Relaxed structures from a DFT study of the reaction C2H2(g) → C2H2* (addition to dangling bonds; one C atom bonds to each site) at an atom of a step's edge and a top atom bonded to it (bare C and bare Si) on otherwise H-covered 4H-SiC(0001) with bilayer steps

They can include metastable forms and reference structures, such as a clean host or a free molecule. Learned potentials proposed many of the starting structures, and made any amorphous part.

A slab (C80H62Si80), relaxed in r2SCAN+rVV10 with the first 96 atoms held:
222
Lattice="12.2996 0 0 0 21.3035 0 0 0 22.5" pbc="T T F"
H 0 1.775 6
H 3.075 1.775 6
H 6.15 1.775 6
H 9.225 1.775 6
H 1.537 4.438 6
H 4.612 4.438 6
H 7.687 4.438 6
H 10.762 4.438 6
H 0 7.101 6
H 3.075 7.101 6
H 6.15 7.101 6
H 9.225 7.101 6
H 1.537 9.764 6
H 4.612 9.764 6
H 7.687 9.764 6
H 10.762 9.764 6
H 0 12.427 6
H 3.075 12.427 6
H 6.15 12.427 6
H 9.225 12.427 6
H 1.537 15.09 6
H 4.612 15.09 6
H 7.687 15.09 6
H 10.762 15.09 6
H 0 17.753 6
H 3.075 17.753 6
H 6.15 17.753 6
H 9.225 17.753 6
H 1.537 20.416 6
H 4.612 20.416 6
H 7.687 20.416 6
H 10.762 20.416 6
C 0 1.775 7.08
C 3.075 1.775 7.08
C 6.15 1.775 7.08
C 9.225 1.775 7.08
C 1.537 4.438 7.08
C 4.612 4.438 7.08
C 7.687 4.438 7.08
C 10.762 4.438 7.08
C 0 7.101 7.08
C 3.075 7.101 7.08
C 6.15 7.101 7.08
C 9.225 7.101 7.08
C 1.537 9.764 7.08
C 4.612 9.764 7.08
C 7.687 9.764 7.08
C 10.762 9.764 7.08
C 0 12.427 7.08
C 3.075 12.427 7.08
C 6.15 12.427 7.08
C 9.225 12.427 7.08
C 1.537 15.09 7.08
C 4.612 15.09 7.08
C 7.687 15.09 7.08
C 10.762 15.09 7.08
C 0 17.753 7.08
C 3.075 17.753 7.08
C 6.15 17.753 7.08
C 9.225 17.753 7.08
C 1.537 20.416 7.08
C 4.612 20.416 7.08
C 7.687 20.416 7.08
C 10.762 20.416 7.08
Si 0 0 7.707
Si 3.075 0 7.707
Si 6.15 0 7.707
Si 9.225 0 7.707
Si 1.537 2.663 7.707
Si 4.612 2.663 7.707
Si 7.687 2.663 7.707
Si 10.762 2.663 7.707
Si 0 5.326 7.707
Si 3.075 5.326 7.707
Si 6.15 5.326 7.707
Si 9.225 5.326 7.707
Si 1.537 7.989 7.707
Si 4.612 7.989 7.707
Si 7.687 7.989 7.707
Si 10.762 7.989 7.707
Si 0 10.652 7.707
Si 3.075 10.652 7.707
Si 6.15 10.652 7.707
Si 9.225 10.652 7.707
Si 1.537 13.315 7.707
Si 4.612 13.315 7.707
Si 7.687 13.315 7.707
Si 10.762 13.315 7.707
Si 0 15.978 7.707
Si 3.075 15.978 7.707
Si 6.15 15.978 7.707
Si 9.225 15.978 7.707
Si 1.537 18.641 7.707
Si 4.612 18.641 7.707
Si 7.687 18.641 7.707
Si 10.762 18.641 7.707
C 0 0.006 9.546
C 3.075 0.006 9.546
C 6.15 0.007 9.546
C 9.224 0.007 9.546
C 1.537 2.649 9.578
C 4.613 2.65 9.579
C 10.762 2.65 9.579
C 7.687 2.651 9.579
C 0 5.297 9.601
C 3.074 5.296 9.6
C 6.15 5.296 9.609
C 9.225 5.297 9.603
C 1.537 7.968 9.602
C 4.608 7.976 9.593
C 7.687 7.968 9.606
C 10.761 7.968 9.604
C 0.001 10.644 9.609
C 3.072 10.649 9.608
C 6.155 10.648 9.608
C 9.232 10.647 9.609
C 1.537 13.322 9.593
C 4.613 13.32 9.598
C 7.689 13.323 9.593
C 10.763 13.321 9.595
C 0 15.996 9.6
C 3.075 15.995 9.6
C 6.15 15.995 9.6
C 9.225 15.996 9.6
C 1.538 18.677 9.649
C 4.613 18.677 9.65
C 7.687 18.677 9.649
C 10.762 18.677 9.649
Si 0 1.755 10.172
Si 3.074 1.756 10.172
Si 6.15 1.756 10.173
Si 9.225 1.756 10.172
Si 1.537 4.4 10.23
Si 4.606 4.399 10.233
Si 7.691 4.399 10.235
Si 10.764 4.4 10.231
Si 0.003 7.067 10.234
Si 3.076 7.068 10.236
Si 6.137 7.069 10.211
Si 9.228 7.065 10.234
Si 1.542 9.746 10.247
Si 10.769 9.745 10.245
Si 7.694 9.754 10.212
Si 0.003 12.43 10.206
Si 3.074 12.429 10.22
Si 6.151 12.432 10.218
Si 9.225 12.435 10.206
Si 1.538 15.099 10.213
Si 4.613 15.099 10.215
Si 7.688 15.101 10.213
Si 10.763 15.102 10.213
Si 0 17.771 10.244
Si 3.075 17.77 10.244
Si 6.15 17.771 10.245
Si 9.225 17.772 10.244
Si 4.608 9.772 10.282
Si 1.538 20.495 10.257
Si 4.612 20.496 10.257
Si 7.687 20.496 10.257
Si 10.762 20.495 10.256
H -0.001 12.464 11.698
H 3.06 12.475 11.707
H 6.171 12.475 11.705
H 9.223 12.46 11.698
H 1.536 15.093 11.704
H 4.613 15.098 11.705
H 7.689 15.093 11.703
H 10.762 15.094 11.704
H 0 17.737 11.736
H 3.075 17.736 11.736
H 6.151 17.737 11.736
H 9.224 17.737 11.736
C -0.001 1.585 12.048
C 3.075 1.587 12.048
C 6.15 1.589 12.049
C 9.225 1.586 12.048
C 1.534 4.289 12.117
C 4.612 4.294 12.119
C 7.69 4.293 12.122
C 10.762 4.293 12.118
C 0 6.992 12.121
C 3.064 6.985 12.121
C 9.226 6.992 12.124
C 1.544 9.633 12.118
C 4.601 9.643 12.116
C 7.693 9.638 12.118
C 10.763 9.635 12.123
C 6.157 6.983 12.164
Si 1.537 0.518 12.346
Si 4.612 0.519 12.347
Si 7.687 0.519 12.347
Si 10.762 0.516 12.346
Si 6.09 8.807 12.415
H 1.554 10.648 12.54
H 10.765 10.65 12.545
H 7.637 10.658 12.517
Si 0 3.36 12.72
Si 3.071 3.361 12.719
Si 6.148 3.363 12.721
Si 9.228 3.359 12.721
Si 1.536 6.083 12.734
Si 4.586 6.082 12.742
Si 7.706 6.076 12.75
Si 10.769 6.085 12.735
Si 3.108 8.789 12.737
Si 0.012 8.77 12.751
Si 9.233 8.764 12.753
H 1.538 21.201 13.698
H 4.613 21.202 13.698
H 7.686 21.204 13.699
H 10.761 21.198 13.697
H 3.074 3.349 14.21
H 9.227 3.347 14.211
H 12.297 3.348 14.21
H 6.149 3.352 14.212
H 1.53 6.085 14.225
H 4.596 6.077 14.233
H 7.713 6.077 14.24
H 10.762 6.094 14.226
H 0 8.769 14.241
H 3.076 8.758 14.228
H 9.214 8.776 14.243

A slab (C82H64Si80), relaxed in r2SCAN+rVV10 with the first 96 atoms held:
226
Lattice="12.2996 0 0 0 21.3035 0 0 0 22.5" pbc="T T F"
H 0 1.775 6
H 3.075 1.775 6
H 6.15 1.775 6
H 9.225 1.775 6
H 1.537 4.438 6
H 4.612 4.438 6
H 7.687 4.438 6
H 10.762 4.438 6
H 0 7.101 6
H 3.075 7.101 6
H 6.15 7.101 6
H 9.225 7.101 6
H 1.537 9.764 6
H 4.612 9.764 6
H 7.687 9.764 6
H 10.762 9.764 6
H 0 12.427 6
H 3.075 12.427 6
H 6.15 12.427 6
H 9.225 12.427 6
H 1.537 15.09 6
H 4.612 15.09 6
H 7.687 15.09 6
H 10.762 15.09 6
H 0 17.753 6
H 3.075 17.753 6
H 6.15 17.753 6
H 9.225 17.753 6
H 1.537 20.416 6
H 4.612 20.416 6
H 7.687 20.416 6
H 10.762 20.416 6
C 0 1.775 7.08
C 3.075 1.775 7.08
C 6.15 1.775 7.08
C 9.225 1.775 7.08
C 1.537 4.438 7.08
C 4.612 4.438 7.08
C 7.687 4.438 7.08
C 10.762 4.438 7.08
C 0 7.101 7.08
C 3.075 7.101 7.08
C 6.15 7.101 7.08
C 9.225 7.101 7.08
C 1.537 9.764 7.08
C 4.612 9.764 7.08
C 7.687 9.764 7.08
C 10.762 9.764 7.08
C 0 12.427 7.08
C 3.075 12.427 7.08
C 6.15 12.427 7.08
C 9.225 12.427 7.08
C 1.537 15.09 7.08
C 4.612 15.09 7.08
C 7.687 15.09 7.08
C 10.762 15.09 7.08
C 0 17.753 7.08
C 3.075 17.753 7.08
C 6.15 17.753 7.08
C 9.225 17.753 7.08
C 1.537 20.416 7.08
C 4.612 20.416 7.08
C 7.687 20.416 7.08
C 10.762 20.416 7.08
Si 0 0 7.707
Si 3.075 0 7.707
Si 6.15 0 7.707
Si 9.225 0 7.707
Si 1.537 2.663 7.707
Si 4.612 2.663 7.707
Si 7.687 2.663 7.707
Si 10.762 2.663 7.707
Si 0 5.326 7.707
Si 3.075 5.326 7.707
Si 6.15 5.326 7.707
Si 9.225 5.326 7.707
Si 1.537 7.989 7.707
Si 4.612 7.989 7.707
Si 7.687 7.989 7.707
Si 10.762 7.989 7.707
Si 0 10.652 7.707
Si 3.075 10.652 7.707
Si 6.15 10.652 7.707
Si 9.225 10.652 7.707
Si 1.537 13.315 7.707
Si 4.612 13.315 7.707
Si 7.687 13.315 7.707
Si 10.762 13.315 7.707
Si 0 15.978 7.707
Si 3.075 15.978 7.707
Si 6.15 15.978 7.707
Si 9.225 15.978 7.707
Si 1.537 18.641 7.707
Si 4.612 18.641 7.707
Si 7.687 18.641 7.707
Si 10.762 18.641 7.707
C 0 0.006 9.546
C 3.075 0.007 9.547
C 6.15 0.007 9.547
C 9.225 0.007 9.546
C 1.537 2.649 9.579
C 7.687 2.65 9.578
C 10.762 2.65 9.579
C 4.613 2.651 9.579
C 0 5.297 9.601
C 3.074 5.297 9.601
C 6.151 5.3 9.61
C 9.225 5.297 9.601
C 1.538 7.969 9.602
C 4.611 7.972 9.591
C 7.688 7.968 9.605
C 10.762 7.968 9.603
C 3.073 10.647 9.606
C 6.152 10.646 9.607
C 9.228 10.646 9.609
C 12.298 10.645 9.607
C 1.537 13.322 9.593
C 4.613 13.319 9.598
C 7.688 13.322 9.593
C 10.762 13.322 9.595
C 0 15.996 9.6
C 3.075 15.995 9.6
C 6.15 15.995 9.6
C 9.225 15.996 9.6
C 1.538 18.677 9.65
C 4.613 18.677 9.65
C 7.687 18.677 9.65
C 10.762 18.677 9.65
Si 0.001 1.756 10.172
Si 3.075 1.757 10.171
Si 6.149 1.757 10.172
Si 9.226 1.756 10.171
Si 1.538 4.402 10.23
Si 4.609 4.402 10.231
Si 7.689 4.399 10.227
Si 10.765 4.401 10.229
Si 0.004 7.068 10.233
Si 3.079 7.071 10.236
Si 6.14 7.075 10.225
Si 9.227 7.067 10.229
Si 1.541 9.748 10.242
Si 10.766 9.746 10.242
Si 7.687 9.752 10.223
Si 0.002 12.43 10.204
Si 3.074 12.425 10.218
Si 6.15 12.427 10.216
Si 9.224 12.433 10.204
Si 1.538 15.098 10.213
Si 4.612 15.097 10.215
Si 7.687 15.099 10.212
Si 10.762 15.101 10.213
Si 0 17.771 10.244
Si 3.075 17.77 10.244
Si 6.15 17.77 10.244
Si 9.225 17.771 10.244
Si 4.607 9.762 10.29
Si 1.538 20.496 10.256
Si 4.612 20.496 10.257
Si 7.687 20.496 10.256
Si 10.762 20.495 10.256
H 3.056 12.478 11.705
H 6.173 12.477 11.704
H 9.223 12.462 11.697
H 12.298 12.464 11.697
H 1.536 15.094 11.703
H 4.613 15.099 11.705
H 7.689 15.093 11.703
H 10.762 15.094 11.704
H 0 17.737 11.736
H 3.075 17.737 11.736
H 6.15 17.737 11.736
H 9.225 17.737 11.736
C 0 1.586 12.048
C 3.076 1.589 12.048
C 6.15 1.589 12.049
C 9.226 1.586 12.048
C 1.536 4.292 12.118
C 4.613 4.298 12.12
C 7.69 4.289 12.115
C 10.763 4.294 12.118
C 0.001 6.994 12.121
C 3.066 6.993 12.124
C 9.228 6.991 12.12
C 1.538 9.639 12.112
C 7.687 9.638 12.118
C 10.761 9.635 12.121
C 4.599 9.66 12.112
C 6.161 6.998 12.164
Si 1.538 0.52 12.346
Si 4.612 0.52 12.346
Si 7.687 0.519 12.346
Si 10.763 0.517 12.345
Si 6.084 8.828 12.543
H 1.543 10.656 12.529
H 7.666 10.661 12.517
H 10.761 10.651 12.541
Si 0.002 3.362 12.719
Si 3.073 3.365 12.719
Si 6.149 3.364 12.717
Si 9.229 3.36 12.718
Si 1.54 6.089 12.733
Si 4.593 6.09 12.736
Si 7.705 6.074 12.722
Si 10.77 6.086 12.732
Si 0.011 8.773 12.747
Si 3.111 8.81 12.725
Si 9.227 8.766 12.742
H 1.539 21.204 13.698
H 4.613 21.205 13.699
H 7.687 21.205 13.699
H 10.762 21.202 13.698
H 12.297 3.348 14.21
H 3.076 3.351 14.21
H 6.154 3.357 14.209
H 9.223 3.351 14.209
H 7.731 6.042 14.221
H 1.53 6.088 14.226
H 4.602 6.077 14.231
H 10.759 6.096 14.225
H -0.001 8.774 14.239
H 3.059 8.774 14.22
H 9.219 8.766 14.235
H 5.282 10.502 14.711
C 5.791 9.571 14.817
C 6.349 8.512 14.977
H 6.847 7.582 15.152

A slab (C82H64Si80), relaxed in r2SCAN+rVV10 with the first 96 atoms held:
226
Lattice="12.2996 0 0 0 21.3035 0 0 0 22.5" pbc="T T F"
H 0 1.775 6
H 3.075 1.775 6
H 6.15 1.775 6
H 9.225 1.775 6
H 1.537 4.438 6
H 4.612 4.438 6
H 7.687 4.438 6
H 10.762 4.438 6
H 0 7.101 6
H 3.075 7.101 6
H 6.15 7.101 6
H 9.225 7.101 6
H 1.537 9.764 6
H 4.612 9.764 6
H 7.687 9.764 6
H 10.762 9.764 6
H 0 12.427 6
H 3.075 12.427 6
H 6.15 12.427 6
H 9.225 12.427 6
H 1.537 15.09 6
H 4.612 15.09 6
H 7.687 15.09 6
H 10.762 15.09 6
H 0 17.753 6
H 3.075 17.753 6
H 6.15 17.753 6
H 9.225 17.753 6
H 1.537 20.416 6
H 4.612 20.416 6
H 7.687 20.416 6
H 10.762 20.416 6
C 0 1.775 7.08
C 3.075 1.775 7.08
C 6.15 1.775 7.08
C 9.225 1.775 7.08
C 1.537 4.438 7.08
C 4.612 4.438 7.08
C 7.687 4.438 7.08
C 10.762 4.438 7.08
C 0 7.101 7.08
C 3.075 7.101 7.08
C 6.15 7.101 7.08
C 9.225 7.101 7.08
C 1.537 9.764 7.08
C 4.612 9.764 7.08
C 7.687 9.764 7.08
C 10.762 9.764 7.08
C 0 12.427 7.08
C 3.075 12.427 7.08
C 6.15 12.427 7.08
C 9.225 12.427 7.08
C 1.537 15.09 7.08
C 4.612 15.09 7.08
C 7.687 15.09 7.08
C 10.762 15.09 7.08
C 0 17.753 7.08
C 3.075 17.753 7.08
C 6.15 17.753 7.08
C 9.225 17.753 7.08
C 1.537 20.416 7.08
C 4.612 20.416 7.08
C 7.687 20.416 7.08
C 10.762 20.416 7.08
Si 0 0 7.707
Si 3.075 0 7.707
Si 6.15 0 7.707
Si 9.225 0 7.707
Si 1.537 2.663 7.707
Si 4.612 2.663 7.707
Si 7.687 2.663 7.707
Si 10.762 2.663 7.707
Si 0 5.326 7.707
Si 3.075 5.326 7.707
Si 6.15 5.326 7.707
Si 9.225 5.326 7.707
Si 1.537 7.989 7.707
Si 4.612 7.989 7.707
Si 7.687 7.989 7.707
Si 10.762 7.989 7.707
Si 0 10.652 7.707
Si 3.075 10.652 7.707
Si 6.15 10.652 7.707
Si 9.225 10.652 7.707
Si 1.537 13.315 7.707
Si 4.612 13.315 7.707
Si 7.687 13.315 7.707
Si 10.762 13.315 7.707
Si 0 15.978 7.707
Si 3.075 15.978 7.707
Si 6.15 15.978 7.707
Si 9.225 15.978 7.707
Si 1.537 18.641 7.707
Si 4.612 18.641 7.707
Si 7.687 18.641 7.707
Si 10.762 18.641 7.707
C 0 0.006 9.546
C 3.075 0.007 9.547
C 6.15 0.007 9.547
C 9.225 0.007 9.547
C 1.537 2.649 9.579
C 7.687 2.65 9.579
C 10.762 2.65 9.579
C 4.613 2.651 9.579
C 0 5.297 9.601
C 3.074 5.297 9.601
C 6.151 5.3 9.61
C 9.225 5.297 9.601
C 1.538 7.969 9.602
C 4.611 7.972 9.592
C 7.688 7.968 9.605
C 10.763 7.968 9.603
C 3.073 10.647 9.607
C 6.151 10.646 9.608
C 9.228 10.646 9.609
C 12.298 10.645 9.607
C 1.537 13.322 9.593
C 4.613 13.319 9.598
C 7.688 13.322 9.593
C 10.762 13.322 9.595
C 0 15.996 9.6
C 3.075 15.995 9.6
C 6.15 15.995 9.6
C 9.225 15.996 9.6
C 1.538 18.677 9.65
C 4.613 18.677 9.65
C 7.687 18.677 9.65
C 10.762 18.677 9.65
Si 0.001 1.756 10.172
Si 3.075 1.757 10.171
Si 6.149 1.757 10.172
Si 9.226 1.756 10.171
Si 1.538 4.402 10.23
Si 4.609 4.402 10.231
Si 7.689 4.399 10.227
Si 10.765 4.401 10.229
Si 0.004 7.068 10.233
Si 3.079 7.071 10.235
Si 6.14 7.075 10.225
Si 9.227 7.067 10.228
Si 1.541 9.748 10.242
Si 10.766 9.746 10.242
Si 7.687 9.752 10.223
Si 0.002 12.43 10.204
Si 3.074 12.425 10.218
Si 6.15 12.427 10.216
Si 9.224 12.433 10.204
Si 1.538 15.098 10.213
Si 4.612 15.097 10.215
Si 7.687 15.099 10.212
Si 10.762 15.101 10.213
Si 0 17.771 10.244
Si 3.075 17.77 10.244
Si 6.15 17.77 10.244
Si 9.225 17.771 10.244
Si 4.607 9.761 10.29
Si 1.538 20.496 10.256
Si 4.612 20.496 10.257
Si 7.687 20.496 10.256
Si 10.763 20.495 10.256
H 3.056 12.478 11.705
H 6.173 12.477 11.704
H 9.223 12.462 11.697
H 12.298 12.463 11.697
H 1.536 15.094 11.703
H 4.613 15.099 11.705
H 7.689 15.093 11.703
H 10.762 15.094 11.704
H 0 17.737 11.736
H 3.075 17.737 11.736
H 6.15 17.737 11.736
H 9.225 17.737 11.736
C 0 1.586 12.048
C 3.076 1.589 12.048
C 6.15 1.589 12.049
C 9.226 1.586 12.048
C 1.536 4.292 12.118
C 4.613 4.298 12.12
C 7.69 4.289 12.115
C 10.763 4.294 12.118
C 0.001 6.994 12.121
C 3.066 6.994 12.123
C 9.228 6.991 12.119
C 1.537 9.64 12.111
C 7.687 9.638 12.119
C 10.761 9.636 12.12
C 4.599 9.661 12.114
C 6.161 6.998 12.161
Si 1.538 0.52 12.346
Si 4.612 0.52 12.346
Si 7.687 0.519 12.346
Si 10.763 0.517 12.345
Si 6.084 8.828 12.547
H 1.543 10.657 12.528
H 7.666 10.66 12.519
H 10.761 10.651 12.541
Si 0.002 3.362 12.719
Si 3.073 3.365 12.719
Si 6.148 3.364 12.718
Si 9.229 3.36 12.718
Si 1.54 6.089 12.733
Si 4.593 6.09 12.736
Si 7.704 6.074 12.721
Si 10.77 6.086 12.732
Si 0.01 8.773 12.746
Si 3.11 8.811 12.723
Si 9.228 8.767 12.74
H 1.539 21.204 13.698
H 4.613 21.205 13.699
H 7.687 21.205 13.699
H 10.762 21.202 13.698
H 12.298 3.349 14.21
H 3.076 3.351 14.21
H 6.154 3.357 14.209
H 9.224 3.351 14.209
H 7.73 6.046 14.22
H 1.53 6.088 14.226
H 4.603 6.08 14.231
H 10.759 6.096 14.224
H -0.001 8.775 14.238
H 3.057 8.776 14.219
H 9.223 8.767 14.234
H 5.154 10.457 14.717
C 5.735 9.569 14.814
C 6.379 8.552 14.932
H 6.947 7.662 15.105
